Relaxed crystal structures

KRuAs (P4/nmm), relaxed in r2SCAN+rVV10:
{"group": "P4/nmm", "origin": 2, "cell": {"a": 4.117, "c": 9.961}, "sites": [["K", "2c", 0.25, 0.25, 0.2897], ["Ru", "2a", 0.75, 0.25, 0], ["As", "2c", 0.25, 0.25, 0.8724]]}

K2Be3As3 (P-62m), relaxed in r2SCAN+rVV10:
{"group": "P-62m", "cell": {"a": 6.528, "c": 5.401}, "sites": [["K", "2d", "1/3", "2/3", 0.5], ["Be", "3f", 0.33, 0, 0], ["As", "3f", 0.6646, 0, 0]]}

KAl2As2 (R-3m), relaxed in r2SCAN+rVV10:
{"group": "R-3m", "cell": {"a": 4.028, "c": 27.18}, "sites": [["K", "3a", 0, 0, 0], ["Al", "6c", 0, 0, 0.4508], ["As", "6c", 0, 0, 0.2446]]}

KFe2As2 (I4/mmm), relaxed in r2SCAN+rVV10:
{"group": "I4/mmm", "cell": {"a": 3.918, "c": 13.749}, "sites": [["K", "2a", 0, 0, 0], ["Fe", "4d", 0, 0.5, 0.25], ["As", "4e", 0, 0, 0.3513]]}
